Relaxed structures from a DFT study of the etch step (*GeH)(*Si)2SiF + HF(g) + H2O(g) → (*Si)2SiF2 + *GeH2 + H2O(g) (HF breaking the Si-Ge dimer bond, with H2O as the proton's relay) on Si0.5Ge0.5(100)-(2×1), with one H on each dimer atom

They can include metastable forms, forms that only their symmetry keeps from distorting, and reference structures, such as a clean host or a free molecule. Many lattices were held, and may come from another functional. Learned potentials proposed many of the starting structures, and made any amorphous part.

A slab (2 F, 28 Ge, 26 H, 1 O and 28 Si atoms), relaxed in r2SCAN+rVV10 with the first 32 atoms held:
85
Lattice="11.0667 0 0 0 11.0667 0 0 0 25" pbc="T T F"
H 3.598 0.842 6.015
H 9.121 0.841 6.005
H 4.704 1.916 6.021
H 10.257 1.954 6.036
H 0.807 3.582 6.037
H 6.372 3.599 6.016
H 1.93 4.685 6.029
H 7.483 4.721 6.046
H 9.133 6.326 6.044
H 3.584 6.371 6
H 4.724 7.489 6.036
H 10.237 7.505 6.044
H 0.831 9.102 6.049
H 6.342 9.119 6.042
H 1.928 10.234 6.016
H 7.467 10.225 6.018
Ge 2.767 0 6.959
Ge 8.3 0 6.959
Si 0 2.767 6.959
Ge 5.533 2.767 6.959
Ge 2.767 5.533 6.959
Si 8.3 5.533 6.959
Si 0 8.3 6.959
Si 5.533 8.3 6.959
Si 1.383 1.383 8.343
Ge 6.917 1.383 8.343
Si 4.15 4.15 8.343
Ge 9.683 4.15 8.343
Si 1.383 6.917 8.343
Si 6.917 6.917 8.343
Ge 4.15 9.683 8.343
Ge 9.683 9.683 8.343
Si 2.721 2.805 9.674
Si 0.053 5.512 9.705
Ge 5.531 5.54 9.725
Ge 2.754 8.281 9.747
Si 8.253 8.302 9.688
Si 5.544 11.049 9.72
Ge 0.002 0.046 9.767
Ge 8.335 2.742 9.793
Ge 4.107 1.38 11
Ge 9.663 6.902 10.988
Si 1.365 4.12 11.135
Si 6.935 4.17 11.062
Si 1.402 9.707 11.071
Si 9.723 1.401 11.239
Ge 4.16 6.923 11.233
Ge 6.901 9.667 11.174
Ge 5.531 2.785 12.363
Si 8.28 5.543 12.364
Ge 11.05 8.328 12.366
Si 2.767 11.048 12.395
Si 0.043 2.761 12.595
Ge 2.725 5.484 12.613
Ge 8.339 11.061 12.635
Si 5.536 8.31 12.658
Si 6.989 6.837 13.848
Si 1.461 1.292 13.86
Ge 6.825 1.44 13.923
Ge 9.631 4.236 13.866
Ge 1.282 6.978 13.919
Si 9.771 9.61 13.921
Si 4.087 9.767 13.882
Ge 4.216 4.072 13.955
Si 5.008 0.467 15.127
Si 6.06 5.079 15.113
Si 10.527 6.049 15.147
Ge 8.795 7.779 15.134
Ge 2.251 8.855 15.134
Si 0.5 10.583 15.088
Ge 3.266 2.183 15.188
Ge 7.77 3.319 15.168
H 5.457 0.084 16.497
H 5.717 5.5 16.506
H 10.876 5.66 16.544
H 2.849 2.561 16.62
H 8.173 2.975 16.619
H 8.357 8.156 16.569
H 2.602 8.409 16.565
F 0.053 11.017 16.572
F 2.888 10.963 17.476
H 3.506 10.33 17.841
H 5.436 9.413 17.961
H 4.318 8.368 18.056
O 4.577 9.244 18.364

A slab (2 F, 28 Ge, 26 H, 1 O and 28 Si atoms), relaxed in r2SCAN+rVV10 with the first 32 atoms held:
85
Lattice="11.0667 0 0 0 11.0667 0 0 0 25" pbc="T T F"
H 3.598 0.842 6.015
H 9.121 0.841 6.005
H 4.704 1.916 6.021
H 10.257 1.954 6.036
H 0.807 3.582 6.037
H 6.372 3.599 6.016
H 1.93 4.685 6.029
H 7.483 4.721 6.046
H 9.133 6.326 6.044
H 3.584 6.371 6
H 4.724 7.489 6.036
H 10.237 7.505 6.044
H 0.831 9.102 6.049
H 6.342 9.119 6.042
H 1.928 10.234 6.016
H 7.467 10.225 6.018
Ge 2.767 0 6.959
Ge 8.3 0 6.959
Si 0 2.767 6.959
Ge 5.533 2.767 6.959
Ge 2.767 5.533 6.959
Si 8.3 5.533 6.959
Si 0 8.3 6.959
Si 5.533 8.3 6.959
Si 1.383 1.383 8.343
Ge 6.917 1.383 8.343
Si 4.15 4.15 8.343
Ge 9.683 4.15 8.343
Si 1.383 6.917 8.343
Si 6.917 6.917 8.343
Ge 4.15 9.683 8.343
Ge 9.683 9.683 8.343
Si 2.722 2.806 9.668
Si 0.048 5.527 9.703
Ge 5.537 5.528 9.726
Ge 2.754 8.278 9.749
Si 8.26 8.302 9.688
Si 5.542 11.05 9.718
Ge 11.063 0.045 9.769
Ge 8.337 2.734 9.796
Ge 4.103 1.381 10.997
Ge 9.671 6.916 11.01
Si 1.361 4.131 11.11
Si 6.941 4.162 11.071
Si 1.392 9.7 11.07
Ge 4.168 6.915 11.227
Ge 6.903 9.666 11.16
Si 9.714 1.391 11.25
Ge 5.542 2.76 12.373
Si 8.285 5.542 12.371
Ge 0.009 8.325 12.414
Si 2.767 11.036 12.376
Si 0.044 2.784 12.564
Ge 2.724 5.474 12.601
Si 5.553 8.303 12.64
Ge 8.338 11.027 12.651
Si 1.461 1.313 13.802
Si 6.994 6.837 13.85
Si 4.067 9.72 13.839
Ge 6.846 1.429 13.95
Ge 4.239 4.089 13.941
Ge 9.63 4.224 13.865
Ge 1.315 6.944 13.958
Si 9.773 9.593 13.965
Ge 2.124 8.969 15.034
Si 4.973 0.439 15.065
Ge 3.261 2.189 15.127
Si 6.068 5.084 15.121
Si 0.084 0.003 15.171
Ge 7.773 3.323 15.184
Si 10.532 6.027 15.154
Ge 8.8 7.755 15.156
F 9.991 1.113 15.543
H 5.259 0.052 16.501
H 5.705 5.503 16.507
H 2.805 8.472 16.459
H 2.844 2.476 16.597
H 8.161 3.001 16.642
H 10.865 5.626 16.553
H 8.361 8.114 16.594
F 0.535 10.968 16.792
H 2.873 9.526 17.153
H 3.55 11.015 17.297
H 1.939 10.823 17.377
O 2.835 10.461 17.686

A slab (2 F, 28 Ge, 26 H, 1 O and 28 Si atoms), relaxed in r2SCAN+rVV10 with the first 32 atoms held:
85
Lattice="11.0667 0 0 0 11.0667 0 0 0 25" pbc="T T F"
H 3.598 0.842 6.015
H 9.121 0.841 6.005
H 4.704 1.916 6.021
H 10.257 1.954 6.036
H 0.807 3.582 6.037
H 6.372 3.599 6.016
H 1.93 4.685 6.029
H 7.483 4.721 6.046
H 9.133 6.326 6.044
H 3.584 6.371 6
H 4.724 7.489 6.036
H 10.237 7.505 6.044
H 0.831 9.102 6.049
H 6.342 9.119 6.042
H 1.928 10.234 6.016
H 7.467 10.225 6.018
Ge 2.767 0 6.959
Ge 8.3 0 6.959
Si 0 2.767 6.959
Ge 5.533 2.767 6.959
Ge 2.767 5.533 6.959
Si 8.3 5.533 6.959
Si 0 8.3 6.959
Si 5.533 8.3 6.959
Si 1.383 1.383 8.343
Ge 6.917 1.383 8.343
Si 4.15 4.15 8.343
Ge 9.683 4.15 8.343
Si 1.383 6.917 8.343
Si 6.917 6.917 8.343
Ge 4.15 9.683 8.343
Ge 9.683 9.683 8.343
Si 2.73 2.785 9.675
Si 0.048 5.526 9.703
Ge 5.528 5.542 9.727
Si 8.277 8.292 9.688
Si 5.531 11.053 9.718
Ge 11.062 0.051 9.767
Ge 8.329 2.747 9.791
Ge 2.756 8.278 9.751
Ge 4.092 1.356 11.038
Ge 9.695 6.922 11.034
Si 1.364 4.12 11.092
Si 6.933 4.174 11.065
Si 1.4 9.711 11.066
Ge 6.905 9.663 11.126
Si 9.714 1.408 11.236
Ge 4.159 6.922 11.242
Ge 5.527 2.782 12.366
Si 8.282 5.55 12.369
Ge 0.034 8.365 12.435
Si 2.737 11.007 12.445
Ge 8.294 0 12.599
Si 0.041 2.797 12.56
Ge 2.703 5.458 12.586
Si 5.569 8.326 12.625
Si 1.453 1.347 13.835
Si 6.984 6.841 13.846
Ge 6.813 1.444 13.932
Ge 4.212 4.079 13.945
Ge 9.629 4.242 13.867
Ge 1.315 6.947 13.949
Si 9.7 9.617 13.903
Si 4.132 9.746 13.885
Si 10.987 0.089 15.096
Si 6.058 5.077 15.105
Ge 8.784 7.774 15.147
Si 5.011 0.455 15.156
Ge 3.275 2.187 15.185
Ge 7.767 3.325 15.166
Si 10.527 6.051 15.157
Ge 2.972 8.161 15.248
H 4.031 7.101 15.603
F 9.992 1.134 15.806
F 0.637 10.445 16.357
H 5.433 0.064 16.526
H 5.727 5.477 16.504
H 2.832 2.582 16.609
H 8.145 3.006 16.626
H 10.855 5.656 16.557
H 8.355 8.158 16.579
H 2.425 8.689 16.568
H 2.105 10.791 17.599
O 3.015 10.939 17.882
H 2.956 0.56 18.551

A slab (2 F, 28 Ge, 26 H, 1 O and 28 Si atoms), relaxed in r2SCAN+rVV10 with the first 32 atoms held:
85
Lattice="11.0667 0 0 0 11.0667 0 0 0 25" pbc="T T F"
H 3.598 0.842 6.015
H 9.121 0.841 6.005
H 4.704 1.916 6.021
H 10.257 1.954 6.036
H 0.807 3.582 6.037
H 6.372 3.599 6.016
H 1.93 4.685 6.029
H 7.483 4.721 6.046
H 9.133 6.326 6.044
H 3.584 6.371 6
H 4.724 7.489 6.036
H 10.237 7.505 6.044
H 0.831 9.102 6.049
H 6.342 9.119 6.042
H 1.928 10.234 6.016
H 7.467 10.225 6.018
Ge 2.767 0 6.959
Ge 8.3 0 6.959
Si 0 2.767 6.959
Ge 5.533 2.767 6.959
Ge 2.767 5.533 6.959
Si 8.3 5.533 6.959
Si 0 8.3 6.959
Si 5.533 8.3 6.959
Si 1.383 1.383 8.343
Ge 6.917 1.383 8.343
Si 4.15 4.15 8.343
Ge 9.683 4.15 8.343
Si 1.383 6.917 8.343
Si 6.917 6.917 8.343
Ge 4.15 9.683 8.343
Ge 9.683 9.683 8.343
Si 2.722 2.81 9.674
Si 0.053 5.517 9.706
Ge 5.529 5.536 9.728
Ge 2.752 8.279 9.746
Si 8.259 8.301 9.69
Si 5.55 11.046 9.717
Ge 11.064 0.045 9.765
Ge 8.331 2.742 9.793
Ge 4.118 1.387 10.986
Ge 9.669 6.905 11
Si 1.367 4.132 11.135
Si 6.934 4.168 11.067
Si 1.395 9.7 11.066
Si 9.715 1.396 11.237
Ge 4.156 6.92 11.235
Ge 6.906 9.664 11.174
Ge 5.536 2.775 12.373
Si 8.277 5.544 12.366
Ge 11.062 8.324 12.394
Si 2.776 11.047 12.358
Si 0.034 2.771 12.573
Ge 2.721 5.491 12.634
Ge 8.339 11.055 12.648
Si 5.541 8.302 12.65
Si 1.463 1.297 13.802
Si 4.083 9.766 13.842
Ge 6.828 1.435 13.947
Ge 9.638 4.242 13.858
Si 6.991 6.838 13.853
Si 9.763 9.599 13.945
Ge 4.224 4.074 13.96
Ge 1.286 6.979 13.972
Si 0.529 10.59 15.032
Si 4.993 0.443 15.118
Si 6.066 5.079 15.123
Ge 3.257 2.168 15.154
Ge 7.781 3.324 15.168
Si 10.523 6.034 15.18
Ge 8.795 7.761 15.16
Ge 2.282 8.873 15.15
H 5.34 0.029 16.509
F 0.147 0.077 16.53
H 5.725 5.491 16.516
H 2.812 2.506 16.595
H 8.191 2.981 16.62
H 10.848 5.576 16.556
H 8.328 8.142 16.578
H 2.704 8.579 16.596
F 0.054 8.161 17.421
H 10.597 8.795 17.925
H 10.175 10.683 17.981
O 9.816 9.995 18.563
H 10.106 10.226 19.451

A slab (2 F, 28 Ge, 26 H, 1 O and 28 Si atoms), relaxed in r2SCAN+rVV10 with the first 32 atoms held:
85
Lattice="11.0667 0 0 0 11.0667 0 0 0 25" pbc="T T F"
H 3.598 0.842 6.015
H 9.121 0.841 6.005
H 4.704 1.916 6.021
H 10.257 1.954 6.036
H 0.807 3.582 6.037
H 6.372 3.599 6.016
H 1.93 4.685 6.029
H 7.483 4.721 6.046
H 9.133 6.326 6.044
H 3.584 6.371 6
H 4.724 7.489 6.036
H 10.237 7.505 6.044
H 0.831 9.102 6.049
H 6.342 9.119 6.042
H 1.928 10.234 6.016
H 7.467 10.225 6.018
Ge 2.767 0 6.959
Ge 8.3 0 6.959
Si 0 2.767 6.959
Ge 5.533 2.767 6.959
Ge 2.767 5.533 6.959
Si 8.3 5.533 6.959
Si 0 8.3 6.959
Si 5.533 8.3 6.959
Si 1.383 1.383 8.343
Ge 6.917 1.383 8.343
Si 4.15 4.15 8.343
Ge 9.683 4.15 8.343
Si 1.383 6.917 8.343
Si 6.917 6.917 8.343
Ge 4.15 9.683 8.343
Ge 9.683 9.683 8.343
Si 2.722 2.805 9.674
Si 0.055 5.511 9.704
Ge 5.532 5.538 9.728
Ge 2.756 8.28 9.747
Si 8.254 8.302 9.688
Si 5.544 11.048 9.72
Ge 0.001 0.046 9.765
Ge 8.334 2.742 9.793
Ge 4.11 1.384 10.999
Ge 9.664 6.899 10.986
Si 1.367 4.123 11.135
Si 6.935 4.168 11.066
Si 1.405 9.709 11.066
Si 9.72 1.399 11.238
Ge 4.16 6.922 11.235
Ge 6.9 9.665 11.173
Ge 5.534 2.78 12.368
Si 8.28 5.545 12.367
Ge 11.061 8.322 12.36
Si 2.771 11.05 12.389
Si 0.041 2.764 12.589
Ge 2.73 5.481 12.62
Ge 8.333 11.063 12.634
Si 5.536 8.309 12.662
Si 1.468 1.303 13.85
Ge 6.82 1.434 13.934
Ge 9.633 4.236 13.864
Si 6.987 6.835 13.855
Ge 1.294 6.983 13.926
Si 9.766 9.601 13.902
Si 4.093 9.779 13.877
Ge 4.22 4.067 13.961
Si 0.507 10.574 15.036
Si 6.062 5.076 15.121
Si 10.533 6.05 15.141
Ge 8.801 7.776 15.132
Ge 2.271 8.862 15.139
Si 5.01 0.455 15.154
Ge 3.272 2.177 15.194
Ge 7.773 3.318 15.166
H 5.432 0.048 16.519
H 5.722 5.49 16.514
H 10.876 5.659 16.541
F 0.034 11.008 16.544
H 2.833 2.57 16.616
H 8.183 2.974 16.617
H 8.38 8.162 16.569
H 2.625 8.477 16.585
F 3.018 11.014 17.589
H 0.413 10.282 18.236
H 2.333 10.635 18.151
O 1.079 10.061 18.904
H 1.087 9.1 18.959

A slab (2 F, 28 Ge, 26 H, 1 O and 28 Si atoms), relaxed in r2SCAN+rVV10 with the first 32 atoms held:
85
Lattice="11.0667 0 0 0 11.0667 0 0 0 25" pbc="T T F"
H 3.598 0.842 6.015
H 9.121 0.841 6.005
H 4.704 1.916 6.021
H 10.257 1.954 6.036
H 0.807 3.582 6.037
H 6.372 3.599 6.016
H 1.93 4.685 6.029
H 7.483 4.721 6.046
H 9.133 6.326 6.044
H 3.584 6.371 6
H 4.724 7.489 6.036
H 10.237 7.505 6.044
H 0.831 9.102 6.049
H 6.342 9.119 6.042
H 1.928 10.234 6.016
H 7.467 10.225 6.018
Ge 2.767 0 6.959
Ge 8.3 0 6.959
Si 0 2.767 6.959
Ge 5.533 2.767 6.959
Ge 2.767 5.533 6.959
Si 8.3 5.533 6.959
Si 0 8.3 6.959
Si 5.533 8.3 6.959
Si 1.383 1.383 8.343
Ge 6.917 1.383 8.343
Si 4.15 4.15 8.343
Ge 9.683 4.15 8.343
Si 1.383 6.917 8.343
Si 6.917 6.917 8.343
Ge 4.15 9.683 8.343
Ge 9.683 9.683 8.343
Si 2.723 2.805 9.674
Si 0.054 5.513 9.705
Ge 5.532 5.539 9.727
Ge 2.754 8.28 9.746
Si 8.254 8.301 9.688
Si 5.546 11.047 9.72
Ge 0.001 0.046 9.765
Ge 8.333 2.742 9.793
Ge 4.11 1.38 10.998
Ge 9.665 6.901 10.99
Si 1.367 4.123 11.133
Si 6.934 4.169 11.066
Si 1.404 9.708 11.067
Si 9.718 1.398 11.236
Ge 4.164 6.924 11.233
Ge 6.901 9.662 11.174
Ge 5.532 2.779 12.368
Si 8.282 5.541 12.367
Ge 11.057 8.328 12.367
Si 2.777 11.042 12.387
Si 0.043 2.76 12.583
Ge 2.727 5.489 12.616
Ge 8.335 11.058 12.635
Si 5.536 8.31 12.663
Si 1.463 1.292 13.835
Ge 6.82 1.432 13.931
Ge 9.638 4.23 13.861
Si 6.988 6.833 13.852
Ge 1.295 6.989 13.928
Si 9.776 9.616 13.918
Si 4.091 9.768 13.883
Ge 4.213 4.068 13.959
Si 5.004 0.458 15.141
Si 6.075 5.055 15.103
Si 10.546 6.036 15.143
Ge 8.819 7.765 15.113
Ge 2.27 8.863 15.147
Si 0.517 10.583 15.066
Ge 3.26 2.171 15.178
Ge 7.788 3.302 15.17
H 5.399 0.093 16.526
H 5.734 5.456 16.51
H 10.876 5.651 16.545
H 2.826 2.527 16.613
H 8.184 2.971 16.625
H 8.406 8.143 16.565
H 2.606 8.501 16.598
F 0.118 11.033 16.563
O 5.52 8.319 16.782
H 5.387 7.365 16.866
H 6.477 8.44 16.858
H 4.606 9.258 17.78
F 4.055 9.819 18.309

A slab (2 F, 28 Ge, 26 H, 1 O and 28 Si atoms), relaxed in r2SCAN+rVV10 with the first 32 atoms held:
85
Lattice="11.0667 0 0 0 11.0667 0 0 0 25" pbc="T T F"
H 3.598 0.842 6.015
H 9.121 0.841 6.005
H 4.704 1.916 6.021
H 10.257 1.954 6.036
H 0.807 3.582 6.037
H 6.372 3.599 6.016
H 1.93 4.685 6.029
H 7.483 4.721 6.046
H 9.133 6.326 6.044
H 3.584 6.371 6
H 4.724 7.489 6.036
H 10.237 7.505 6.044
H 0.831 9.102 6.049
H 6.342 9.119 6.042
H 1.928 10.234 6.016
H 7.467 10.225 6.018
Ge 2.767 0 6.959
Ge 8.3 0 6.959
Si 0 2.767 6.959
Ge 5.533 2.767 6.959
Ge 2.767 5.533 6.959
Si 8.3 5.533 6.959
Si 0 8.3 6.959
Si 5.533 8.3 6.959
Si 1.383 1.383 8.343
Ge 6.917 1.383 8.343
Si 4.15 4.15 8.343
Ge 9.683 4.15 8.343
Si 1.383 6.917 8.343
Si 6.917 6.917 8.343
Ge 4.15 9.683 8.343
Ge 9.683 9.683 8.343
Si 2.723 2.806 9.674
Si 0.054 5.514 9.705
Ge 5.531 5.539 9.727
Ge 2.754 8.28 9.747
Si 8.255 8.301 9.69
Si 5.546 11.048 9.72
Ge 0.001 0.045 9.765
Ge 8.332 2.742 9.792
Ge 4.111 1.383 10.996
Ge 9.667 6.903 10.993
Si 1.367 4.126 11.133
Si 6.935 4.17 11.066
Si 1.404 9.708 11.067
Si 9.718 1.399 11.235
Ge 4.162 6.924 11.234
Ge 6.901 9.664 11.174
Ge 5.533 2.782 12.368
Si 8.281 5.543 12.367
Ge 11.061 8.328 12.372
Si 2.777 11.044 12.384
Si 0.042 2.763 12.58
Ge 2.726 5.491 12.619
Ge 8.333 11.061 12.637
Si 5.535 8.311 12.663
Si 1.462 1.295 13.829
Ge 6.819 1.435 13.936
Ge 9.638 4.233 13.86
Si 6.988 6.836 13.853
Ge 1.299 6.993 13.939
Si 9.775 9.618 13.918
Si 4.089 9.771 13.883
Ge 4.213 4.07 13.957
Si 5.001 0.458 15.143
Si 6.074 5.057 15.103
Si 10.545 6.037 15.145
Ge 8.821 7.767 15.113
Si 0.514 10.591 15.064
Ge 3.26 2.173 15.172
Ge 7.787 3.306 15.17
Ge 2.269 8.876 15.155
H 5.382 0.093 16.533
H 5.732 5.451 16.51
H 10.868 5.647 16.547
H 2.824 2.529 16.608
H 8.182 2.977 16.626
H 8.407 8.144 16.564
H 2.605 8.53 16.61
F 0.117 11.048 16.559
O 5.531 8.299 16.775
H 5.399 7.344 16.856
H 6.489 8.419 16.851
H 4.639 9.21 17.813
F 4.109 9.756 18.379
